Relaxed surfaces of LiMn2I6 (C2/m)

Miller indices refer to the conventional cell with roughly a = 7.0 Å, b = 12.1 Å, c = 7.3 Å, beta = 108.8°. A slab's termination, or an adsorbate's site, needn't be the most stable one. Unless it was free, the lattice is the bulk crystal's, which may come from another functional.

A (021) slab (18 I, 3 Li and 6 Mn atoms, net moment 27 μB), relaxed in r2SCAN+rVV10 with the first 9 atoms held:
27
Lattice="6.9827 0 0 1.3835 9.2027 0 0 0 27.0676" pbc="T T F"
I 3.594 6.552 11.726
I 1.163 1.224 12.368
Mn 1.384 7.836 12.726
I 7.085 5.246 13.145
Li 5.929 2.491 13.534
I 6.156 8.939 13.922
Mn 4.875 6.349 14.341
I 3.712 3.758 14.7
I 2.664 7.633 15.342
I 5.492 1.651 7.098
I 4.218 5.261 7.498
I 2.152 0.436 8.329
Mn 3.467 2.844 8.342
I 1.164 3.93 9.218
Li 2.457 6.501 9.184
Mn 6.86 1.347 9.728
I 7.22 7.951 10.02
I 4.691 2.677 10.843
I 7.167 2.305 16.225
I 6.021 6.234 17.047
Mn 4.998 3.635 17.34
I 3.711 1.052 17.85
Li 3.801 7.684 17.883
Mn 1.408 2.138 18.726
I 2.723 4.546 18.738
I 2.041 8.924 19.57
I 6.366 3.331 19.969

A (22-3) slab (30 I, 5 Li and 10 Mn atoms, net moment 45 μB), relaxed in r2SCAN+rVV10:
45
Lattice="7.1434 0 0 1.0344 19.9121 0 0 0 24.0659" pbc="T T F"
I 2.411 12.584 7.043
I 1.022 9.056 7.276
I 6.945 18.256 7.393
I 3.331 19.482 7.737
I 4.133 3.004 7.771
I 6.149 13.768 8.083
Mn 4.664 0.452 8.278
Mn 7.484 11.429 8.293
I 0.328 4.849 9.159
I 5.204 10.321 9.294
Li 1.354 7.466 9.43
Mn 3.854 12.918 9.524
I 2.878 15.58 9.743
Li 1.555 18.265 9.753
I 6.372 1.047 10.18
Mn 5.088 3.804 10.338
I 3.785 6.36 10.391
I 1.619 11.627 10.744
I 6.308 17.031 11.241
I 2.84 2.567 11.622
Mn 1.58 5.119 11.736
I 7.459 7.862 11.97
Li 6.31 10.561 12.033
I 5.161 13.259 12.096
Mn 3.898 16.002 12.33
I 2.638 18.554 12.444
I 6.313 4.09 12.825
I 3.859 9.494 13.322
I 1.693 14.761 13.675
Mn 7.533 17.317 13.728
I 5.214 0.162 13.886
Li 3.923 2.856 14.313
I 2.599 5.541 14.323
Mn 1.623 8.203 14.542
Li 4.123 13.655 14.636
I 7.417 10.8 14.772
I 5.15 16.273 14.907
Mn 6.922 0.757 15.788
Mn 5.136 9.692 15.773
I 6.472 7.354 15.983
I 2.146 1.639 16.329
I 1.345 18.117 16.294
I 5.675 2.866 16.672
I 4.455 12.066 16.79
I 3.066 8.537 17.023

A (13-1) slab (24 I, 4 Li and 8 Mn atoms, net moment 36 μB), relaxed in r2SCAN+rVV10 with the first 12 atoms held:
36
Lattice="8.3435 0 0 2.2238 10.5401 0 0 0 27.6934" pbc="T T F"
Mn 4.264 5.764 12.124
Li 2.132 2.285 12.171
Mn 2.224 9.347 12.219
I 2.199 7.057 13.733
I 2.03 0.023 13.83
I 6.328 6.909 13.841
I 4.239 3.631 13.852
I 8.538 10.517 13.863
I 8.368 3.483 13.961
Mn 8.343 1.194 15.475
Li 8.435 8.255 15.522
Mn 6.304 4.776 15.569
I 4.205 5.219 6.989
I 7.215 8.669 7.151
I 6.047 1.861 7.272
Li 5.868 6.705 8.602
Mn 4.426 3.407 8.946
Mn 8.291 10.281 8.96
I 8.217 0.846 10.271
I 3.963 1.027 10.293
I 2.266 4.479 10.39
I 6.38 4.613 10.479
I 4.304 8.053 10.567
I 8.523 8.184 10.592
I 2.044 2.356 17.102
I 6.264 2.487 17.127
I 4.187 5.927 17.214
I 8.301 6.061 17.303
I 6.604 9.513 17.401
I 2.35 9.694 17.422
Mn 2.276 0.259 18.734
Mn 6.141 7.133 18.748
Li 4.699 3.835 19.091
I 4.52 8.679 20.422
I 3.352 1.871 20.543
I 6.362 5.321 20.704

A (13-3) slab (30 I, 5 Li and 10 Mn atoms, net moment 45 μB), relaxed in r2SCAN+rVV10 with the first 25 atoms held:
45
Lattice="12.1879 0 0 4.003 11.7753 0 0 0 26.3735" pbc="T T F"
Li 6.906 1.415 11.134
I 6.8 4.426 11.094
I 11.002 4.399 11.126
Mn 10.969 7.261 11.105
I 6.814 10.207 11.141
Mn 6.847 7.344 11.163
I 11.016 10.18 11.173
I 15.003 10.284 11.246
I 8.814 7.243 13.074
I 12.801 7.347 13.147
I 0.825 1.326 13.226
I 8.812 1.352 13.194
Li 12.907 4.336 13.187
I 4.815 7.32 13.179
Mn 4.782 10.183 13.158
Mn 12.847 10.265 13.216
I 4.812 1.43 13.3
I 14.815 10.164 15.127
Mn 6.78 1.328 15.211
I 2.625 4.274 15.247
Li 6.72 7.257 15.24
I 10.816 10.241 15.232
I 6.614 10.268 15.2
Mn 2.657 1.411 15.269
I 6.826 4.247 15.28
I 3.078 4.46 7.278
I 12.385 1.923 8.392
I 5.394 1.789 8.842
I 12.773 7.087 8.945
I 5.028 7.053 9.107
Mn 13.117 4.379 9.227
I 8.883 7.372 9.249
Mn 4.832 4.346 9.29
Li 0.886 0.389 10.481
I 2.83 4.169 11.212
I 10.796 4.504 15.161
Li 12.741 8.284 15.893
I 4.743 1.301 17.124
Mn 8.795 4.326 17.084
Mn 12.698 4.293 17.146
I 8.598 1.62 17.267
I 0.854 1.586 17.428
I 8.233 6.884 17.532
I 13.429 6.75 17.981
I 10.549 4.212 19.095

A (31-3) slab (36 I, 6 Li and 12 Mn atoms, net moment 54 μB), relaxed in r2SCAN+rVV10 with the first 21 atoms held:
54
Lattice="8.3435 0 0 -2.0399 18.9099 0 0 0 25.2541" pbc="T T F"
I 6.144 3.172 10.644
Li -0.092 5.313 10.875
I 2.015 7.453 11.107
I 6.144 7.426 11.288
Mn 4.08 9.479 11.507
I 2.05 11.47 11.837
I 6.109 11.479 11.781
Mn 4.08 13.47 12.112
I 2.015 15.523 12.33
I 6.144 15.495 12.511
Li -0.092 17.636 12.743
I 4.055 0.867 12.974
I 8.184 0.84 13.156
Mn 6.12 2.892 13.374
I -0.194 4.892 13.649
I 4.09 4.884 13.704
Mn 6.12 6.884 13.979
I 4.055 8.937 14.197
I -0.159 8.909 14.379
Li 1.948 11.05 14.61
I 4.055 13.191 14.842
I 0.204 2.409 6.529
I 4.039 1.922 7.389
I 3.895 5.921 7.596
Mn 2.079 3.85 7.819
I 0.207 5.958 7.902
I 0.303 9.644 7.921
Li 6.734 1.652 8.361
Mn 2.109 7.843 8.425
I 0.343 14.361 8.395
I 4.078 9.656 8.66
I 4.156 14.029 9.365
I 3.969 18.083 9.551
Mn 2.039 16.028 9.659
I 0.003 18.032 9.839
Mn 3.964 1.149 10.216
Li -1.457 13.843 10.332
I 1.946 3.248 10.475
I -0.14 13.086 14.982
Mn 6.162 15.065 15.409
Li 1.858 4.518 15.593
I -0.272 17.238 15.686
Mn 8.196 0.306 15.816
I 4.35 17.183 16.028
I 6.226 2.112 16.192
I 1.712 1.975 16.781
I 6.167 6.652 16.829
Mn -0.147 8.434 17.029
I 1.754 6.608 17.475
I 1.713 10.442 17.561
Mn -0.145 12.458 17.67
I 6.423 10.387 17.89
I 6.243 14.206 18.174
I 1.729 13.996 18.59

A (11-1) slab (12 I, 2 Li and 4 Mn atoms, net moment 18 μB), relaxed in r2SCAN+rVV10 with the first 7 atoms held:
18
Lattice="7.1434 0 0 2.3826 7.9961 0 0 0 26.2111" pbc="T T F"
Mn 5.382 0.525 11.362
I 5.34 7.089 12.132
I 4.209 3.029 12.299
Li 2.898 5.618 13.106
I 6.347 0.211 13.912
I 7.599 4.147 14.079
Mn 5.174 2.715 14.849
I 3.78 6.649 7.16
Li 8.706 7.72 8.19
I 4.035 0.978 8.856
Mn 4.178 7.472 9.705
I 7.555 1.846 10.097
I 1.792 5.968 10.497
I 3.813 5.216 15.715
I 3.041 1.289 15.876
Mn 1.701 3.642 16.443
I 6.503 2.568 17.257
I 2.165 4.078 18.947

A (13-2) slab (24 I, 4 Li and 8 Mn atoms, net moment 36 μB), relaxed in r2SCAN+rVV10 with the first 15 atoms held:
36
Lattice="9.3061 0 0 2.6164 11.9037 0 0 0 26.2027" pbc="T T F"
I 7.923 1.327 11.108
I 8.857 5.424 11.083
Mn 1.352 0.76 11.734
Mn 2.303 4.772 11.809
I 5.038 4.204 12.435
I 4.103 0.108 12.46
I 5.947 8.099 12.555
Li 9.616 11.483 13.101
I 1.362 2.964 13.648
I 3.206 10.956 13.743
I 2.271 6.859 13.768
Mn 5.006 6.291 14.394
Mn 5.957 10.303 14.469
I 7.758 5.639 15.12
I 8.692 9.736 15.095
I 7.597 0.806 7.076
I 10.37 8.644 7.129
I 7.07 6.982 8.228
Li 9.528 1.566 8.739
Mn 10.631 10.829 8.932
Mn 9.542 7.217 9.218
I 3.997 10.76 9.527
I 2.877 6.55 9.701
I 2.444 2.634 9.861
Li 6.073 6.069 10.61
I 9.333 9.432 10.887
I 7.09 1.579 15.138
Li 1.233 4.973 15.61
I 5.032 8.452 16.263
I 3.254 0.367 16.455
I 4.432 4.579 16.591
Mn 7.06 3.749 16.912
Mn 8.526 11.791 16.928
I 9.515 3.916 17.956
I 6.304 1.869 18.753
I 8.625 10.117 18.885
